Relaxed structures from a DFT study of these cases:
- Ti in place of one Ta atom in the top plane of the Ta(110) surface
- Ti in place of one Ta atom 2.2 Å below the Ta(110) surface
- Ti in place of one Ta atom 4.6 Å below the Ta(110) surface

They can include metastable forms, forms that only their symmetry keeps from distorting, and reference structures, such as a clean host or a free molecule. Many lattices were held, and may come from another functional. Learned potentials proposed many of the starting structures, and made any amorphous part.

A slab (47 Ta and 1 Ti atoms), relaxed in rev-vdW-DF2 with the first 16 atoms held:
48
Lattice="8.0841 0 0 -2.6947 7.6218 0 0 0 25.2" pbc="T T F"
Ta 4.042 0 5.5
Ta 6.737 0.953 5.5
Ta 1.347 1.906 5.5
Ta 4.042 2.858 5.5
Ta -1.347 3.811 5.5
Ta 1.347 4.764 5.5
Ta 4.042 5.716 5.5
Ta -1.347 6.669 5.5
Ta 0 0 7.834
Ta 2.695 0.953 7.834
Ta 5.389 1.906 7.834
Ta 0 2.858 7.834
Ta 2.695 3.811 7.834
Ta 5.389 4.764 7.834
Ta 0 5.716 7.834
Ta 2.695 6.669 7.834
Ta 4.04 0 10.15
Ta 4.041 2.857 10.15
Ta 4.043 5.715 10.15
Ta -1.348 6.668 10.15
Ta 6.736 0.951 10.15
Ta 1.345 1.906 10.15
Ta -1.346 3.809 10.15
Ta 1.347 4.763 10.15
Ta 8.081 0.001 12.497
Ta 2.691 0.952 12.496
Ta 5.391 1.903 12.497
Ta -0.002 2.856 12.504
Ta 2.69 3.81 12.497
Ta 5.389 4.761 12.496
Ta 0 5.712 12.497
Ta 2.693 6.667 12.491
Ta 6.74 0.957 14.843
Ta 1.349 1.901 14.836
Ta 4.04 2.856 14.818
Ta 6.731 3.811 14.836
Ta 1.341 4.755 14.843
Ta 4.041 5.714 14.829
Ta -1.349 6.667 14.818
Ta 1.345 7.62 14.829
Ta 2.696 0.949 17.065
Ta 5.358 1.895 17.056
Ti -0.001 2.857 17.056
Ta 2.723 3.818 17.057
Ta 5.385 4.764 17.065
Ta -0.003 5.745 17.057
Ta 2.693 6.667 17.079
Ta 5.389 7.589 17.057

A slab (47 Ta and 1 Ti atoms), relaxed in rev-vdW-DF2 with the first 16 atoms held:
48
Lattice="8.0841 0 0 -2.6947 7.6218 0 0 0 25.2" pbc="T T F"
Ta 4.042 0 5.5
Ta 6.737 0.953 5.5
Ta 1.347 1.906 5.5
Ta 4.042 2.858 5.5
Ta -1.347 3.811 5.5
Ta 1.347 4.764 5.5
Ta 4.042 5.716 5.5
Ta -1.347 6.669 5.5
Ta 0 0 7.834
Ta 2.695 0.953 7.834
Ta 5.389 1.906 7.834
Ta 0 2.858 7.834
Ta 2.695 3.811 7.834
Ta 5.389 4.764 7.834
Ta 0 5.716 7.834
Ta 2.695 6.669 7.834
Ta 1.347 1.905 10.15
Ta 4.041 5.715 10.142
Ta 6.737 0.954 10.151
Ta 4.041 2.856 10.151
Ta 6.736 3.81 10.15
Ta 1.346 4.761 10.151
Ta -1.347 6.67 10.151
Ta 1.347 7.621 10.15
Ta 0.006 0.01 12.503
Ta 2.691 0.952 12.493
Ta 5.388 1.904 12.494
Ta 0 2.855 12.493
Ta 2.685 3.798 12.503
Ta 5.386 4.763 12.495
Ta -0.002 5.714 12.494
Ta 2.695 6.666 12.496
Ta 4.033 0.002 14.817
Ta 6.74 0.954 14.826
Ta 4.035 2.851 14.826
Ta -1.343 3.803 14.817
Ta 1.343 4.754 14.826
Ta 4.04 5.714 14.826
Ta -1.347 6.672 14.826
Ti 1.345 1.903 14.853
Ta 0.016 0.022 17.049
Ta 2.674 3.782 17.05
Ta 5.385 4.762 17.047
Ta 2.695 6.664 17.047
Ta 2.71 0.937 17.061
Ta 5.387 1.902 17.07
Ta -0.02 2.867 17.061
Ta -0.002 5.713 17.07

A slab (47 Ta and 1 Ti atoms), relaxed in rev-vdW-DF2 with the first 16 atoms held:
48
Lattice="8.0841 0 0 -2.6947 7.6218 0 0 0 25.2" pbc="T T F"
Ta 4.042 0 5.5
Ta 6.737 0.953 5.5
Ta 1.347 1.906 5.5
Ta 4.042 2.858 5.5
Ta -1.347 3.811 5.5
Ta 1.347 4.764 5.5
Ta 4.042 5.716 5.5
Ta -1.347 6.669 5.5
Ta 0 0 7.834
Ta 2.695 0.953 7.834
Ta 5.389 1.906 7.834
Ta 0 2.858 7.834
Ta 2.695 3.811 7.834
Ta 5.389 4.764 7.834
Ta 0 5.716 7.834
Ta 2.695 6.669 7.834
Ta 6.737 0.954 10.144
Ta 1.348 1.906 10.147
Ta 4.043 2.859 10.144
Ta 1.349 4.764 10.15
Ta 4.043 5.717 10.147
Ta -1.348 6.671 10.15
Ta 4.048 0.008 10.155
Ta 6.732 3.804 10.155
Ta 8.071 0.011 12.489
Ta 2.695 0.952 12.491
Ti 5.39 1.906 12.5
Ta 0.001 2.861 12.491
Ta 2.71 3.802 12.489
Ta 5.392 4.765 12.491
Ta 0.001 5.717 12.489
Ta 2.694 6.669 12.491
Ta 4.047 0.007 14.812
Ta 6.738 0.954 14.824
Ta 1.348 1.907 14.816
Ta 4.043 2.859 14.824
Ta 6.733 3.805 14.812
Ta 1.349 4.764 14.816
Ta 4.043 5.717 14.816
Ta -1.347 6.67 14.816
Ta 0.001 0.001 17.058
Ta 2.697 0.953 17.054
Ta 5.39 1.907 17.06
Ta -0.001 2.86 17.054
Ta 2.695 3.812 17.058
Ta 5.392 4.764 17.054
Ta 0.001 5.718 17.061
Ta 2.694 6.671 17.054
